Computed properties of TaNi6Si (P4/mmm)

TaNi6Si was derived from VNi6Si (P4/mmm; itself a constructed crystal) by replacing V by Ta.

How was it computed?
PBEsol: plane-wave DFT (Quantum ESPRESSO), gave the structure
PET-OMat-S: machine-learned potential, relaxed for itself
r2SCAN: meta-GGA DFT (VASP), relaxed for itself

Computing times, on virtual CPUs of a shared Intel Xeon server
Method | k-points | One run
PBEsol (Quantum ESPRESSO) | 11×11×6 | 1.7 min on 8 CPUs
r2SCAN (VASP) | 11×11×6 | not given
MS0 (VASP) | 11×11×6 | not given
PET-OMat-S | n/a | under 1 s on 1 CPU
One run is the wall time to compute the 8-atom cell from scratch, at fixed geometry with those k-points, plus any analysis of its bands, orbitals and charges, which differs between methods.

The properties listed below are for a state with no moment on Ni. The density of states is a broadened average over interpolated bands, and can be 20% or more from the value at the Fermi level itself.

Where are the atoms?
The crystal is tetragonal (P4/mmm). Its primitive cell in POSCAR format:
TaNi6Si
1.0
3.567 0 0
0 0 -3.567
0 7.0132 0
Si Ta Ni
1 1 6
Direct
0 0 0.5
0 0 0
0.5 0.5 0
0.5 0.5 0.5
0 0.5 0.2596
0 0.5 0.7404
0.5 0 0.2596
0.5 0 0.7404

What is known of its stability?
At 0 K, PET-OMat-S finds no imaginary vibration in a supercell of 32 atoms.

What does the calculation predict?
Formation energy (eV/atom): PBEsol gives −0.423, PET-OMat-S gives −0.385, r2SCAN gives −0.365
Volume per atom (Å³): PBEsol gives 11.15, PET-OMat-S gives 11.53, r2SCAN gives 11.25
Bulk modulus (GPa): PET-OMat-S gives 219
Density of states at E_F (states/eV per atom): PBEsol gives 0.51, r2SCAN gives 0.48

It has no band gap in PBEsol, and the states at the Fermi level are mainly Ni d.